Relaxed crystal structures

SrYAgSe3 (Cmcm), relaxed in HSEsol:
{"group": "Cmcm", "cell": {"a": 4.135, "b": 13.622, "c": 10.572}, "sites": [["Ag", "4c", 0, 0.4729, 0.25], ["Sr", "4c", 0, 0.755, 0.25], ["Y", "4a", 0, 0, 0], ["Se", "4c", 0, 0.0892, 0.25], ["Se", "8f", 0, 0.3588, 0.0551]]}

SrAg2GeSe4 (I222), relaxed in HSEsol:
{"group": "I222", "cell": {"a": 7.203, "b": 7.022, "c": 7.869}, "sites": [["Sr", "2a", 0, 0, 0], ["Ge", "2c", 0, 0, 0.5], ["Ag", "4j", 0, 0.5, 0.3055], ["Se", "8k", 0.1909, 0.1931, 0.331]]}

SrGa2Se4 (Cccm), relaxed in HSEsol:
{"group": "Cccm", "cell": {"a": 6.235, "b": 10.821, "c": 10.867}, "sites": [["Sr", "4a", 0, 0, 0.25], ["Ga", "8l", 0.0014, 0.2616, 0], ["Se", "8k", 0.25, 0.25, 0.1691], ["Se", "8l", 0.7674, 0.0816, 0]]}

SrGa2GeSe6 (P1), relaxed in HSEsol:
{"group": "P1", "cell": {"a": 6.486, "b": 6.567, "c": 6.413, "alpha": 100.92, "beta": 97.45, "gamma": 98.7}, "sites": [["Sr", "1a", 0, 0, 0], ["Ge", "1a", 0.1215, 0.3968, 0.5695], ["Ga", "1a", 0.5596, 0.114, 0.4164], ["Ga", "1a", 0.4209, 0.5409, 0.1393], ["Se", "1a", 0.3388, 0.6782, 0.8194], ["Se", "1a", 0.8064, 0.3442, 0.7102], ["Se", "1a", 0.7016, 0.7997, 0.3507], ["Se", "1a", 0.5052, 0.1966, 0.0704], ["Se", "1a", 0.0716, 0.4896, 0.2345], ["Se", "1a", 0.2137, 0.0603, 0.5191]]}

SrGeB2Se6 (P1), relaxed in HSEsol:
{"group": "P1", "cell": {"a": 6.095, "b": 6.007, "c": 6.335, "alpha": 96.78, "beta": 103.77, "gamma": 99.77}, "sites": [["Sr", "1a", 0, 0, 0], ["Ge", "1a", 0.1977, 0.436, 0.5591], ["B", "1a", 0.6021, 0.1503, 0.3934], ["B", "1a", 0.4616, 0.5874, 0.15], ["Se", "1a", 0.4224, 0.7211, 0.8607], ["Se", "1a", 0.8489, 0.3505, 0.6597], ["Se", "1a", 0.7131, 0.8454, 0.3576], ["Se", "1a", 0.5543, 0.2777, 0.1071], ["Se", "1a", 0.1407, 0.5458, 0.2061], ["Se", "1a", 0.3101, 0.0861, 0.5003]]}

SrAg2SnSe4 (I222), relaxed in HSEsol:
{"group": "I222", "cell": {"a": 7.419, "b": 7.108, "c": 7.968}, "sites": [["Sr", "2a", 0, 0, 0], ["Sn", "2c", 0, 0, 0.5], ["Ag", "4j", 0, 0.5, 0.3112], ["Se", "8k", 0.1958, 0.2051, 0.3185]]}

SrAg2SnSe4 (I-42m), no spin, relaxed in HSEsol:
{"group": "I-42m", "cell": {"a": 7.227, "c": 8.009}, "sites": [["Sr", "2a", 0, 0, 0], ["Sn", "2b", 0, 0, 0.5], ["Ag", "4d", 0, 0.5, 0.25], ["Se", "8i", 0.2021, 0.2021, 0.3216]]}

SrAg2Se2 (I4/mmm), relaxed in HSEsol:
{"group": "I4/mmm", "cell": {"a": 4.031, "c": 14.01}, "sites": [["Sr", "2a", 0, 0, 0], ["Ag", "4d", 0, 0.5, 0.25], ["Se", "4e", 0, 0, 0.383]]}

SrGeB2Se6 (P32), relaxed in PBEsol:
{"group": "P3_2", "cell": {"a": 9.443, "c": 8.425}, "sites": [["Sr", "3a", 0.6586, -0.0262, 0], ["Ge", "3a", 0.7825, 0.4958, 0.0875], ["B", "3a", 0.2036, 0.6462, 0.0754], ["B", "3a", 0.0448, 0.9027, 0.0586], ["Se", "3a", 0.0764, 0.1217, 0.97], ["Se", "3a", 0.5214, 0.2583, 1.0356], ["Se", "3a", 0.3799, 0.599, 0.9847], ["Se", "3a", 0.2314, 0.8619, 0.9863], ["Se", "3a", 0.8248, 0.7362, 0.9593], ["Se", "3a", 0.9907, 0.4508, 0.9926]]}

SrAu2SnSe4 (I222), relaxed in HSEsol:
{"group": "I222", "cell": {"a": 8.343, "b": 6.758, "c": 7.838}, "sites": [["Sr", "2a", 0, 0, 0], ["Sn", "2c", 0, 0, 0.5], ["Au", "4j", 0, 0.5, 0.3101], ["Se", "8k", 0.1736, 0.2122, 0.3071]]}

Li2SrSnSe4 (I-42m), relaxed in HSEsol:
{"group": "I-42m", "cell": {"a": 6.97, "c": 8.15}, "sites": [["Sr", "2a", 0, 0, 0], ["Sn", "2b", 0, 0, 0.5], ["Li", "4d", 0, 0.5, 0.25], ["Se", "8i", 0.2086, 0.2086, 0.324]]}

SrAg2ZrSe4 (I222), relaxed in HSEsol:
{"group": "I222", "cell": {"a": 7.53, "b": 6.851, "c": 8.122}, "sites": [["Sr", "2a", 0, 0, 0], ["Zr", "2c", 0, 0, 0.5], ["Ag", "4j", 0, 0.5, 0.3252], ["Se", "8k", 0.2015, 0.2022, 0.3186]]}

SrAg2TiSe4 (I222), relaxed in HSEsol:
{"group": "I222", "cell": {"a": 7.403, "b": 6.786, "c": 7.98}, "sites": [["Sr", "2a", 0, 0, 0], ["Ti", "2c", 0, 0, 0.5], ["Ag", "4j", 0, 0.5, 0.3193], ["Se", "8k", 0.1963, 0.1911, 0.3286]]}

BaSrAg4Se4 (P4/mmm), relaxed in HSEsol:
{"group": "P4/mmm", "cell": {"a": 4.094, "c": 13.975}, "sites": [["Sr", "1a", 0, 0, 0], ["Ba", "1d", 0.5, 0.5, 0.5], ["Ag", "4i", 0, 0.5, 0.248], ["Se", "2h", 0.5, 0.5, 0.1168], ["Se", "2g", 0, 0, 0.3773]]}

SrAg2SnSe4 (Ama2), relaxed in HSEsol:
{"group": "Ama2", "cell": {"a": 11.493, "b": 10.85, "c": 6.874}, "sites": [["Sr", "4a", 0, 0, 0], ["Sn", "4b", 0.25, 0.1522, 0.4129], ["Ag", "8c", 0.1288, 0.295, 0.903], ["Se", "8c", 0.0766, 0.2618, 0.2673], ["Se", "4b", 0.25, 0.0908, 0.7644], ["Se", "4b", 0.25, 0.4591, 0.7038]]}

SrAg2SnSe4 (P3121), relaxed in HSEsol:
{"group": "P3_121", "cell": {"a": 6.801, "c": 16.831}, "sites": [["Sr", "3a", 0.5483, 0, "1/3"], ["Sn", "3b", 0.6751, 0, "5/6"], ["Ag", "6c", 0.6856, 0.0619, 0.0879], ["Se", "6c", 1.0047, 0.4565, 0.0473], ["Se", "6c", 0.3489, 0.0638, 0.1739]]}
